Relaxed structures from a DFT study of these cases:
- the reaction SiH3(NSi2H6) → SiH2(NSi2H6)* + H* at a full inhibitor layer of aniline (bound by aniline → C6H6N* + ½ H2; 2.0 per nm²) on bare W(110)
- SiH3(NSi2H6) adsorbed on a full inhibitor layer of aniline (bound by aniline → C6H6N* + ½ H2; 2.0 per nm²), less one molecule per cell, on bare W(110)
- the reaction SiH3(NSi2H6) → SiH2(NSi2H6)* + H* at a full inhibitor layer of aniline (bound by aniline → C6H6N* + ½ H2; 2.0 per nm²), less one molecule per cell, on bare W(110)

They can include metastable forms and reference structures, such as a clean host or a free molecule. Learned potentials proposed many of the starting structures, and made any amorphous part.

A slab (C18H27N4Si3W84), relaxed in r2SCAN+rVV10 with the first 42 atoms held:
136
Lattice="12.9382 0 0 -5.9863 11.47 0 0 0 25" pbc="T T F"
W 3.862 0.273 6
W 11.586 0.819 6
W 6.373 1.365 6
W 1.159 1.912 6
W 8.883 2.458 6
W 3.669 3.004 6
W -1.545 3.55 6
W 6.179 4.096 6
W 0.965 4.643 6
W 8.69 5.189 6
W 3.476 5.735 6
W -1.738 6.281 6
W 5.986 6.827 6
W 0.772 7.374 6
W 8.497 7.92 6
W 3.283 8.466 6
W -1.931 9.012 6
W 5.793 9.558 6
W 0.579 10.104 6
W -4.635 10.651 6
W 3.09 11.197 6
W 0 0 8.235
W 7.724 0.546 8.235
W 2.51 1.092 8.235
W 10.235 1.639 8.235
W 5.021 2.185 8.235
W -0.193 2.731 8.235
W 7.531 3.277 8.235
W 2.317 3.823 8.235
W 10.042 4.37 8.235
W 4.828 4.916 8.235
W -0.386 5.462 8.235
W 7.338 6.008 8.235
W 2.124 6.554 8.235
W -3.09 7.101 8.235
W 4.635 7.647 8.235
W -0.579 8.193 8.235
W 7.145 8.739 8.235
W 1.931 9.285 8.235
W -3.283 9.832 8.235
W 4.441 10.378 8.235
W -0.772 10.924 8.235
W 6.178 4.092 10.444
W 0.942 4.629 10.44
W -1.714 6.273 10.444
W 8.482 7.948 10.445
W 3.846 0.261 10.498
W 11.591 0.828 10.474
W 6.362 1.338 10.457
W 1.17 1.905 10.503
W 8.866 2.47 10.454
W 3.683 3.009 10.498
W -1.565 3.544 10.474
W 8.69 5.209 10.451
W 3.478 5.721 10.467
W 5.967 6.82 10.479
W 0.772 7.396 10.46
W 3.306 8.479 10.477
W -1.941 9.013 10.501
W 5.793 9.583 10.491
W 0.589 10.093 10.471
W -4.632 10.661 10.479
W 3.104 11.189 10.485
W 7.499 3.308 12.541
W 4.951 2.2 12.65
W -0.421 5.45 12.629
W 7.38 5.967 12.645
W 2.125 6.551 12.564
W -3.09 7.002 12.59
W 4.713 7.646 12.629
W 7.166 8.718 12.596
W 0.026 0.011 12.742
W 7.657 0.596 12.685
W 2.535 1.05 12.71
W 10.211 1.634 12.678
W -0.179 2.754 12.746
W 2.238 3.924 12.71
W 10.082 4.361 12.719
W -0.538 8.162 12.696
W 4.473 10.389 12.726
W -0.762 10.883 12.675
W 4.965 4.924 12.794
W 2.011 9.275 12.774
W -3.273 9.851 12.805
H 7.672 1.946 13.93
H 2.158 7.863 13.878
N 3.712 1.836 14.387
N 10.012 3.037 14.425
N -0.557 6.81 14.393
C 8.639 7.084 14.48
H -0.941 11.025 14.513
C 3.752 3.237 14.63
C 2.61 5.42 14.58
C 3.991 6.037 14.595
C -1.848 7.353 14.624
C -4.428 8.571 14.59
C 11.024 2.099 14.697
C -2.989 6.459 14.688
C 10.551 0.715 14.778
C 2.514 3.964 14.822
H 7.787 6.479 14.849
C 5.582 11.134 14.775
Si 6.556 0.119 14.862
C 0.406 1.405 14.885
C -0.532 2.509 14.906
H 9.148 2.814 14.913
C 5.026 3.843 14.947
H 4.047 7.095 14.904
C 0.008 0.034 14.968
C -1.993 8.747 14.986
H 7.551 8.908 15.012
C -3.275 9.351 15.033
H 4.142 1.265 15.112
C 5.108 5.245 15.055
H 0.143 7.084 15.083
H 1.419 1.609 15.209
H 10.059 5.49 15.165
H 1.858 5.966 15.153
H 5.3 10.159 15.172
H 9.628 0.53 15.321
H 5.848 3.217 15.275
H -1.147 9.243 15.446
Si 2.18 9.286 15.356
H -5.298 10.812 15.439
H -0.332 3.372 15.534
H 1.795 3.594 15.546
H 5.967 5.717 15.509
H -3.406 10.238 15.641
H 6.027 1.236 15.723
H 1.679 8.006 16.011
H 3.52 9.375 16.041
N 1.167 10.523 16.081
Si 0.912 10.776 17.765
H -0.542 10.86 18.079
H 7.525 0.57 18.242
H 1.501 9.643 18.521

A slab (C18H27N4Si3W84), relaxed in r2SCAN+rVV10 with the first 42 atoms held:
136
Lattice="12.9382 0 0 -5.9863 11.47 0 0 0 25" pbc="T T F"
W 3.862 0.273 6
W 11.586 0.819 6
W 6.373 1.365 6
W 1.159 1.912 6
W 8.883 2.458 6
W 3.669 3.004 6
W -1.545 3.55 6
W 6.179 4.096 6
W 0.965 4.643 6
W 8.69 5.189 6
W 3.476 5.735 6
W -1.738 6.281 6
W 5.986 6.827 6
W 0.772 7.374 6
W 8.497 7.92 6
W 3.283 8.466 6
W -1.931 9.012 6
W 5.793 9.558 6
W 0.579 10.104 6
W -4.635 10.651 6
W 3.09 11.197 6
W 0 0 8.235
W 7.724 0.546 8.235
W 2.51 1.092 8.235
W 10.235 1.639 8.235
W 5.021 2.185 8.235
W -0.193 2.731 8.235
W 7.531 3.277 8.235
W 2.317 3.823 8.235
W 10.042 4.37 8.235
W 4.828 4.916 8.235
W -0.386 5.462 8.235
W 7.338 6.008 8.235
W 2.124 6.554 8.235
W -3.09 7.101 8.235
W 4.635 7.647 8.235
W -0.579 8.193 8.235
W 7.145 8.739 8.235
W 1.931 9.285 8.235
W -3.283 9.832 8.235
W 4.441 10.378 8.235
W -0.772 10.924 8.235
W 6.355 1.336 10.441
W 0.942 4.628 10.449
W 8.48 7.947 10.444
W 3.838 0.262 10.49
W 11.591 0.834 10.47
W 1.17 1.906 10.507
W 8.862 2.469 10.455
W 3.684 3.009 10.505
W -1.567 3.545 10.479
W 6.181 4.086 10.457
W 8.693 5.213 10.453
W 3.472 5.722 10.477
W -1.714 6.277 10.453
W 5.968 6.815 10.478
W 0.776 7.384 10.47
W 3.313 8.47 10.452
W -1.939 9.009 10.507
W 5.795 9.58 10.489
W 0.589 10.094 10.461
W -4.632 10.66 10.483
W 3.106 11.197 10.471
W 7.49 3.299 12.538
W -0.43 5.444 12.636
W 7.36 5.981 12.637
W 2.129 6.562 12.584
W -3.091 7.011 12.592
W 7.157 8.725 12.595
W 7.693 0.603 12.652
W 2.55 1.046 12.706
W 10.192 1.644 12.694
W 5.002 2.183 12.652
W 2.231 3.912 12.719
W 10.064 4.371 12.724
W 4.666 7.624 12.654
W 1.978 9.261 12.662
W 4.494 10.411 12.692
W -0.761 10.877 12.651
W 0.027 0.015 12.751
W -0.184 2.745 12.755
W 4.952 4.919 12.822
W -0.501 8.136 12.753
W -3.285 9.841 12.805
H 3.668 9.029 13.722
N 3.755 1.831 14.383
N 9.962 3.034 14.439
N -0.596 6.77 14.431
H 7.567 0.708 14.471
C 8.609 7.077 14.463
Si 0.946 10.495 14.486
H -0.682 11.054 14.467
C 3.761 3.236 14.632
C 2.59 5.402 14.582
C 3.961 6.039 14.617
C -1.882 7.334 14.648
C -4.451 8.565 14.577
C 10.979 2.096 14.721
C -3.026 6.444 14.686
C 10.523 0.709 14.806
C 2.505 3.943 14.83
H 7.748 6.475 14.818
C 5.558 11.135 14.811
C 0.372 1.418 14.882
C -0.574 2.516 14.911
H 9.092 2.793 14.907
H 3.998 7.092 14.939
C -0.013 0.043 14.975
C 5.023 3.854 14.972
C -2.027 8.726 15.019
H 7.52 8.908 14.979
C -3.304 9.337 15.041
H 4.154 1.249 15.116
C 5.091 5.258 15.08
H 1.818 5.951 15.126
H 0.094 7.023 15.134
H 1.386 1.63 15.201
H 10.01 5.469 15.157
H 5.291 10.17 15.233
H 9.59 0.51 15.321
H 5.852 3.231 15.291
H -0.37 3.38 15.537
H 5.941 5.743 15.537
H -1.202 9.221 15.512
H -5.315 10.832 15.457
H 1.803 3.571 15.57
H -3.439 10.23 15.64
N 0.954 10.36 16.243
H 3.374 9.215 16.447
H 1.475 7.75 16.487
H 4.64 0.02 16.935
H 6.556 1.447 16.859
Si 1.959 9.101 16.883
Si 6.108 0.069 17.198
H 1.908 9.185 18.365
H 0.354 11.288 18.639

A slab (C18H27N4Si3W84), relaxed in r2SCAN+rVV10 with the first 42 atoms held:
136
Lattice="12.9382 0 0 -5.9863 11.47 0 0 0 25" pbc="T T F"
W 3.862 0.273 6
W 11.586 0.819 6
W 6.373 1.365 6
W 1.159 1.912 6
W 8.883 2.458 6
W 3.669 3.004 6
W -1.545 3.55 6
W 6.179 4.096 6
W 0.965 4.643 6
W 8.69 5.189 6
W 3.476 5.735 6
W -1.738 6.281 6
W 5.986 6.827 6
W 0.772 7.374 6
W 8.497 7.92 6
W 3.283 8.466 6
W -1.931 9.012 6
W 5.793 9.558 6
W 0.579 10.104 6
W -4.635 10.651 6
W 3.09 11.197 6
W 0 0 8.235
W 7.724 0.546 8.235
W 2.51 1.092 8.235
W 10.235 1.639 8.235
W 5.021 2.185 8.235
W -0.193 2.731 8.235
W 7.531 3.277 8.235
W 2.317 3.823 8.235
W 10.042 4.37 8.235
W 4.828 4.916 8.235
W -0.386 5.462 8.235
W 7.338 6.008 8.235
W 2.124 6.554 8.235
W -3.09 7.101 8.235
W 4.635 7.647 8.235
W -0.579 8.193 8.235
W 7.145 8.739 8.235
W 1.931 9.285 8.235
W -3.283 9.832 8.235
W 4.441 10.378 8.235
W -0.772 10.924 8.235
W 6.356 1.336 10.442
W 0.941 4.628 10.449
W 8.479 7.947 10.445
W 3.839 0.262 10.491
W 11.591 0.834 10.47
W 1.17 1.906 10.507
W 8.862 2.469 10.455
W 3.684 3.008 10.505
W -1.567 3.545 10.479
W 6.181 4.085 10.457
W 8.693 5.213 10.453
W 3.472 5.722 10.477
W -1.714 6.277 10.453
W 5.967 6.815 10.478
W 0.776 7.385 10.471
W 3.314 8.47 10.451
W -1.939 9.009 10.507
W 5.795 9.58 10.489
W 0.589 10.093 10.461
W -4.632 10.66 10.483
W 3.106 11.197 10.471
W 7.49 3.299 12.538
W -0.43 5.444 12.636
W 7.359 5.981 12.637
W 2.129 6.561 12.585
W -3.092 7.011 12.592
W 7.157 8.725 12.596
W 7.694 0.6 12.653
W 2.55 1.046 12.707
W 10.193 1.644 12.694
W 5.002 2.183 12.653
W 2.231 3.911 12.718
W 10.063 4.37 12.725
W 4.665 7.625 12.655
W 1.98 9.259 12.661
W 4.495 10.41 12.693
W -0.761 10.876 12.652
W 0.029 0.015 12.751
W -0.184 2.745 12.755
W 4.952 4.921 12.821
W -0.501 8.135 12.753
W -3.285 9.841 12.806
H 3.675 9.029 13.724
N 3.755 1.832 14.385
N 9.963 3.033 14.439
N -0.597 6.77 14.43
H 7.569 0.701 14.472
C 8.608 7.076 14.463
Si 0.946 10.49 14.485
H -0.684 11.058 14.471
C 3.761 3.237 14.633
C 2.589 5.402 14.582
C 3.959 6.04 14.617
C -1.883 7.333 14.647
C -4.452 8.564 14.578
C 10.979 2.095 14.722
C -3.027 6.442 14.685
C 10.524 0.708 14.806
C 2.505 3.943 14.829
H 7.747 6.474 14.819
C 5.561 11.136 14.812
C 0.374 1.419 14.883
C -0.574 2.516 14.911
H 9.092 2.792 14.907
H 3.995 7.094 14.938
C -0.01 0.044 14.975
C 5.023 3.856 14.971
C -2.029 8.724 15.017
H 7.519 8.907 14.98
C -3.305 9.336 15.041
H 4.158 1.25 15.116
C 5.09 5.26 15.079
H 1.816 5.95 15.126
H 0.092 7.021 15.135
H 1.387 1.631 15.203
H 10.009 5.467 15.156
H 5.294 10.17 15.233
H 9.591 0.508 15.321
H 5.854 3.235 15.288
H -0.371 3.381 15.536
H 5.939 5.746 15.535
H -1.202 9.218 15.509
H -5.312 10.832 15.456
H 1.802 3.57 15.568
H -3.439 10.228 15.641
N 0.953 10.345 16.241
H 1.499 7.738 16.486
H 3.381 9.223 16.455
H 6.308 1.397 16.727
Si 1.965 9.095 16.885
H -1.413 11.258 17.059
Si 6.042 0.009 17.191
H 1.902 9.178 18.366
H 0.426 11.359 18.621

A slab (C18H27N4Si3W84), relaxed in r2SCAN+rVV10 with the first 42 atoms held:
136
Lattice="12.9382 0 0 -5.9863 11.47 0 0 0 25" pbc="T T F"
W 3.862 0.273 6
W 11.586 0.819 6
W 6.373 1.365 6
W 1.159 1.912 6
W 8.883 2.458 6
W 3.669 3.004 6
W -1.545 3.55 6
W 6.179 4.096 6
W 0.965 4.643 6
W 8.69 5.189 6
W 3.476 5.735 6
W -1.738 6.281 6
W 5.986 6.827 6
W 0.772 7.374 6
W 8.497 7.92 6
W 3.283 8.466 6
W -1.931 9.012 6
W 5.793 9.558 6
W 0.579 10.104 6
W -4.635 10.651 6
W 3.09 11.197 6
W 0 0 8.235
W 7.724 0.546 8.235
W 2.51 1.092 8.235
W 10.235 1.639 8.235
W 5.021 2.185 8.235
W -0.193 2.731 8.235
W 7.531 3.277 8.235
W 2.317 3.823 8.235
W 10.042 4.37 8.235
W 4.828 4.916 8.235
W -0.386 5.462 8.235
W 7.338 6.008 8.235
W 2.124 6.554 8.235
W -3.09 7.101 8.235
W 4.635 7.647 8.235
W -0.579 8.193 8.235
W 7.145 8.739 8.235
W 1.931 9.285 8.235
W -3.283 9.832 8.235
W 4.441 10.378 8.235
W -0.772 10.924 8.235
W 6.372 1.348 10.441
W 0.946 4.634 10.449
W -1.715 6.272 10.442
W 8.477 7.947 10.445
W 3.854 0.262 10.499
W 11.587 0.833 10.485
W 1.177 1.91 10.502
W 8.863 2.46 10.463
W 3.692 3.012 10.503
W -1.567 3.545 10.474
W 6.184 4.085 10.464
W 8.69 5.213 10.452
W 3.479 5.719 10.471
W 5.966 6.814 10.486
W 0.777 7.388 10.454
W 3.309 8.473 10.464
W -1.956 8.995 10.476
W 5.791 9.589 10.492
W 0.571 10.106 10.473
W -4.638 10.665 10.469
W 3.095 11.197 10.5
W 7.51 3.285 12.541
W -0.425 5.464 12.636
W 7.375 5.976 12.649
W 2.12 6.571 12.598
W -3.105 7.002 12.607
W 4.697 7.646 12.63
W -0.552 8.163 12.65
W 7.157 8.727 12.593
W -0.749 10.856 12.596
W 0.03 0.033 12.747
W 7.676 0.533 12.715
W 2.562 1.058 12.7
W 10.183 1.651 12.72
W 5.039 2.153 12.66
W -0.174 2.772 12.739
W 2.253 3.938 12.72
W 10.08 4.377 12.7
W 1.976 9.266 12.72
W 4.501 10.376 12.711
W 4.958 4.897 12.816
W -3.281 9.864 12.787
H 2.045 7.94 13.96
N 3.787 1.862 14.365
N 10.059 3.132 14.444
N -0.566 6.886 14.386
C 8.643 7.149 14.524
H 7.778 0.618 14.61
C 3.802 3.272 14.612
C 2.611 5.429 14.597
C 3.987 6.06 14.599
C -1.849 7.461 14.597
C -4.435 8.633 14.587
C 11.103 2.211 14.685
C 10.618 0.85 14.809
C 2.539 3.963 14.82
C -2.978 6.573 14.75
C 5.605 11.234 14.776
C 0.459 1.463 14.856
C -0.45 2.6 14.893
H 7.8 6.546 14.904
H 4.028 7.128 14.882
C -1.984 8.896 14.854
Si 1.936 10.456 14.872
C 0.039 0.097 14.967
H 9.222 2.899 14.974
C 5.054 3.889 14.987
H 7.536 8.978 14.983
C -3.294 9.448 14.987
H 4.12 1.286 15.134
C 5.117 5.291 15.078
H 0.143 7.167 15.059
H 1.48 1.647 15.167
H -2.837 5.6 15.206
H 1.858 5.947 15.194
H 5.291 10.264 15.167
H 5.885 3.268 15.305
H -1.144 9.419 15.299
H 9.742 0.718 15.43
H -5.278 10.869 15.444
H -0.224 3.456 15.521
H 5.969 5.784 15.525
H 1.859 3.585 15.578
H -3.424 10.333 15.595
H 3.144 10.446 15.768
N 0.755 10.245 16.217
H 4.425 0.085 16.344
H 1.879 7.896 16.487
H 6.412 1.383 16.677
Si 5.811 0.043 16.898
Si 1.102 8.904 17.258
H -0.165 8.267 17.709
H -0.335 11.28 18.359
H 1.888 9.278 18.463

A slab (C18H27N4Si3W84), relaxed in r2SCAN+rVV10 with the first 42 atoms held:
136
Lattice="12.9382 0 0 -5.9863 11.47 0 0 0 25" pbc="T T F"
W 3.862 0.273 6
W 11.586 0.819 6
W 6.373 1.365 6
W 1.159 1.912 6
W 8.883 2.458 6
W 3.669 3.004 6
W -1.545 3.55 6
W 6.179 4.096 6
W 0.965 4.643 6
W 8.69 5.189 6
W 3.476 5.735 6
W -1.738 6.281 6
W 5.986 6.827 6
W 0.772 7.374 6
W 8.497 7.92 6
W 3.283 8.466 6
W -1.931 9.012 6
W 5.793 9.558 6
W 0.579 10.104 6
W -4.635 10.651 6
W 3.09 11.197 6
W 0 0 8.235
W 7.724 0.546 8.235
W 2.51 1.092 8.235
W 10.235 1.639 8.235
W 5.021 2.185 8.235
W -0.193 2.731 8.235
W 7.531 3.277 8.235
W 2.317 3.823 8.235
W 10.042 4.37 8.235
W 4.828 4.916 8.235
W -0.386 5.462 8.235
W 7.338 6.008 8.235
W 2.124 6.554 8.235
W -3.09 7.101 8.235
W 4.635 7.647 8.235
W -0.579 8.193 8.235
W 7.145 8.739 8.235
W 1.931 9.285 8.235
W -3.283 9.832 8.235
W 4.441 10.378 8.235
W -0.772 10.924 8.235
W 6.176 4.091 10.441
W 0.943 4.63 10.443
W -1.714 6.27 10.448
W 8.48 7.946 10.445
W 3.844 0.259 10.496
W 11.592 0.825 10.474
W 6.364 1.338 10.457
W 1.172 1.904 10.501
W 8.865 2.469 10.454
W 3.684 3.008 10.498
W -1.566 3.544 10.473
W 8.688 5.207 10.451
W 3.473 5.728 10.473
W 5.965 6.82 10.476
W 0.774 7.393 10.465
W 3.305 8.486 10.474
W -1.941 9.006 10.507
W 5.794 9.58 10.495
W 0.582 10.093 10.459
W -4.63 10.659 10.48
W 3.109 11.196 10.484
W 7.496 3.302 12.541
W -0.43 5.432 12.634
W 7.369 5.967 12.64
W 2.142 6.552 12.572
W -3.094 7.001 12.589
W 4.685 7.641 12.64
W 7.162 8.717 12.598
W 0.036 0.011 12.738
W 7.656 0.589 12.694
W 2.538 1.048 12.713
W 10.213 1.631 12.678
W 4.954 2.198 12.655
W -0.179 2.751 12.739
W 2.241 3.919 12.705
W 10.072 4.354 12.716
W -0.529 8.131 12.716
W 2.018 9.291 12.729
W 4.476 10.392 12.733
W -0.765 10.886 12.658
W 4.97 4.92 12.792
W -3.271 9.844 12.803
H 1.235 8.016 13.73
H 7.646 1.948 13.933
N 3.719 1.826 14.397
N 10.016 3.029 14.422
N -0.61 6.743 14.42
C 8.602 7.09 14.469
H -0.96 10.976 14.49
C 3.756 3.229 14.634
C 2.619 5.414 14.568
C 3.998 6.032 14.577
C -1.889 7.311 14.646
C -4.443 8.579 14.591
C 11.044 2.103 14.685
C -3.04 6.442 14.691
C 10.585 0.712 14.773
C 2.52 3.961 14.821
H 7.739 6.498 14.83
C 5.63 11.145 14.775
Si 6.558 0.003 14.858
C 0.43 1.436 14.883
C -0.519 2.527 14.904
H 9.159 2.797 14.917
C 5.032 3.834 14.943
H 4.046 7.09 14.895
C 0.05 0.062 14.966
C 5.118 5.24 15.043
C -2.004 8.708 14.995
H 7.546 8.929 15.023
C -3.274 9.338 15.031
H 4.159 1.259 15.119
H 1.866 5.977 15.126
H 0.077 6.992 15.129
H 1.441 1.649 15.203
H 9.983 5.463 15.153
H 5.366 10.174 15.186
H 9.676 0.525 15.341
H 5.853 3.208 15.274
Si 2.405 9.307 15.269
H -1.145 9.191 15.447
H -5.248 10.848 15.435
H -0.329 3.397 15.524
H 1.796 3.598 15.542
H 5.969 5.713 15.508
H -3.389 10.228 15.638
H 6.049 1.093 15.771
H 2.201 7.947 15.898
H 3.666 9.694 15.988
N 1.151 10.314 16.006
Si 0.835 10.435 17.695
H -0.627 10.601 17.934
H 7.509 0.122 18.332
H 1.292 9.193 18.369

A slab (C12H21N3Si3W84), relaxed in r2SCAN+rVV10 with the first 42 atoms held:
123
Lattice="12.9382 0 0 -5.9863 11.47 0 0 0 25" pbc="T T F"
W 3.862 0.273 6
W 11.586 0.819 6
W 6.373 1.365 6
W 1.159 1.912 6
W 8.883 2.458 6
W 3.669 3.004 6
W -1.545 3.55 6
W 6.179 4.096 6
W 0.965 4.643 6
W 8.69 5.189 6
W 3.476 5.735 6
W -1.738 6.281 6
W 5.986 6.827 6
W 0.772 7.374 6
W 8.497 7.92 6
W 3.283 8.466 6
W -1.931 9.012 6
W 5.793 9.558 6
W 0.579 10.104 6
W -4.635 10.651 6
W 3.09 11.197 6
W 0 0 8.235
W 7.724 0.546 8.235
W 2.51 1.092 8.235
W 10.235 1.639 8.235
W 5.021 2.185 8.235
W -0.193 2.731 8.235
W 7.531 3.277 8.235
W 2.317 3.823 8.235
W 10.042 4.37 8.235
W 4.828 4.916 8.235
W -0.386 5.462 8.235
W 7.338 6.008 8.235
W 2.124 6.554 8.235
W -3.09 7.101 8.235
W 4.635 7.647 8.235
W -0.579 8.193 8.235
W 7.145 8.739 8.235
W 1.931 9.285 8.235
W -3.283 9.832 8.235
W 4.441 10.378 8.235
W -0.772 10.924 8.235
W 6.381 1.335 10.444
W 8.874 2.477 10.446
W 6.188 4.078 10.449
W 0.947 4.629 10.447
W 3.848 0.284 10.474
W 11.588 0.827 10.48
W 1.166 1.913 10.507
W 3.687 3.007 10.504
W -1.561 3.559 10.494
W 8.703 5.214 10.466
W 3.463 5.73 10.473
W -1.746 6.289 10.452
W 5.971 6.812 10.478
W 0.775 7.375 10.472
W 8.483 7.944 10.462
W 3.303 8.475 10.475
W -1.93 9.007 10.464
W 5.792 9.572 10.496
W 0.579 10.08 10.456
W -4.638 10.677 10.458
W 3.091 11.191 10.489
W 7.51 3.252 12.517
W 7.715 0.541 12.615
W 7.365 5.996 12.635
W 2.124 6.565 12.607
W 4.676 7.632 12.647
W 7.146 8.692 12.602
W -3.269 9.85 12.646
W -0.711 10.93 12.623
W 2.564 1.082 12.708
W 10.18 1.652 12.678
W 5.013 2.164 12.695
W 2.263 3.91 12.71
W 10.068 4.369 12.731
W 4.969 4.896 12.742
W -0.419 5.447 12.694
W -3.135 7.072 12.698
W -0.616 8.148 12.674
W 1.949 9.284 12.727
W 4.466 10.401 12.74
W -5.945 11.437 12.741
W -0.157 2.705 12.767
N 3.784 1.799 14.434
N 10.046 3.043 14.448
H -0.449 4.945 14.385
H -2.995 10.183 14.431
H -0.854 10.903 14.444
C 2.813 5.413 14.544
C 4.189 6.012 14.536
H -3.136 6.867 14.496
H 1.86 8.89 14.507
C 11.033 2.052 14.676
C 3.866 3.198 14.674
Si -2.615 8.54 14.714
Si 0.334 9.744 14.666
C 5.526 11.064 14.746
C 10.516 0.673 14.755
C 2.648 3.97 14.819
H 4.253 7.082 14.836
C 0.402 1.263 14.92
C -0.505 2.398 14.915
C 5.168 3.784 14.894
C 5.331 5.202 14.932
N -0.832 8.401 14.944
H 9.2 2.862 14.979
Si -0.484 6.631 15.014
C 6.918 11.379 14.979
H 4.211 1.199 15.135
H 2.071 6.022 15.065
H 5.212 10.087 15.124
H 5.991 3.139 15.189
H 9.608 0.514 15.332
H 1.414 1.454 15.259
H 6.223 5.655 15.353
H -5.355 10.628 15.386
H -0.288 3.233 15.573
H 1.914 3.645 15.553
H -1.562 6.165 15.934
H 0.741 6.602 15.869
H 0.719 10.305 15.993
H -3.225 8.548 16.075

A slab (C12H21N3Si3W84), relaxed in r2SCAN+rVV10 with the first 42 atoms held:
123
Lattice="12.9382 0 0 -5.9863 11.47 0 0 0 25" pbc="T T F"
W 3.862 0.273 6
W 11.586 0.819 6
W 6.373 1.365 6
W 1.159 1.912 6
W 8.883 2.458 6
W 3.669 3.004 6
W -1.545 3.55 6
W 6.179 4.096 6
W 0.965 4.643 6
W 8.69 5.189 6
W 3.476 5.735 6
W -1.738 6.281 6
W 5.986 6.827 6
W 0.772 7.374 6
W 8.497 7.92 6
W 3.283 8.466 6
W -1.931 9.012 6
W 5.793 9.558 6
W 0.579 10.104 6
W -4.635 10.651 6
W 3.09 11.197 6
W 0 0 8.235
W 7.724 0.546 8.235
W 2.51 1.092 8.235
W 10.235 1.639 8.235
W 5.021 2.185 8.235
W -0.193 2.731 8.235
W 7.531 3.277 8.235
W 2.317 3.823 8.235
W 10.042 4.37 8.235
W 4.828 4.916 8.235
W -0.386 5.462 8.235
W 7.338 6.008 8.235
W 2.124 6.554 8.235
W -3.09 7.101 8.235
W 4.635 7.647 8.235
W -0.579 8.193 8.235
W 7.145 8.739 8.235
W 1.931 9.285 8.235
W -3.283 9.832 8.235
W 4.441 10.378 8.235
W -0.772 10.924 8.235
W 6.379 1.334 10.448
W 8.875 2.475 10.444
W 0.942 4.629 10.446
W 0.583 10.079 10.443
W 3.842 0.281 10.476
W 11.589 0.824 10.483
W 1.163 1.909 10.506
W 3.685 3.008 10.506
W -1.567 3.555 10.492
W 6.184 4.078 10.452
W 8.698 5.212 10.464
W 3.465 5.729 10.47
W -1.742 6.288 10.467
W 5.972 6.811 10.479
W 0.778 7.378 10.464
W 8.484 7.939 10.463
W 3.309 8.477 10.477
W -1.928 9.01 10.464
W 5.804 9.572 10.498
W -4.64 10.67 10.461
W 3.096 11.195 10.49
W 7.509 3.268 12.522
W 7.693 0.559 12.59
W 7.369 5.989 12.633
W 2.124 6.571 12.606
W 4.68 7.607 12.638
W 7.154 8.687 12.601
W -0.726 10.924 12.63
W 2.547 1.083 12.714
W 10.173 1.658 12.697
W 5.008 2.162 12.689
W 2.242 3.92 12.713
W 10.079 4.36 12.727
W -0.431 5.445 12.682
W -3.116 7.057 12.685
W -0.563 8.205 12.657
W 1.984 9.257 12.724
W -3.262 9.843 12.661
W -0.174 2.711 12.755
W 4.955 4.881 12.763
W 4.455 10.39 12.767
W -5.963 11.44 12.757
H 3.124 9.877 14.041
N 3.775 1.808 14.422
H -3.389 9.401 14.442
H -0.48 10.965 14.444
N 10.005 3.041 14.453
H -0.193 5.623 14.484
H -3.157 7.166 14.499
C 2.72 5.399 14.567
C 4.094 6.018 14.563
C 11.001 2.074 14.712
C 3.833 3.21 14.667
Si -1.544 6.659 14.675
Si -1.738 9.784 14.692
C 10.525 0.689 14.799
C 2.597 3.95 14.822
C 5.556 11.1 14.796
C 0.392 1.353 14.907
C -0.544 2.462 14.906
C 5.117 3.812 14.929
H 4.142 7.08 14.876
N -0.792 8.278 14.931
H 9.149 2.852 14.964
C 5.241 5.226 14.979
Si 0.983 8.635 15.021
C 6.946 11.455 14.986
H 4.191 1.22 15.14
H 1.961 5.972 15.1
H 1.405 1.564 15.231
H 5.947 3.18 15.229
H 5.282 10.135 15.218
H 9.61 0.504 15.356
H 6.124 5.699 15.392
H -5.306 10.738 15.415
H -0.332 3.339 15.509
H 1.875 3.6 15.555
H 1.504 7.549 15.917
H 1.024 9.844 15.91
H -1.839 6.078 16.014
H -2.003 10.346 16.053
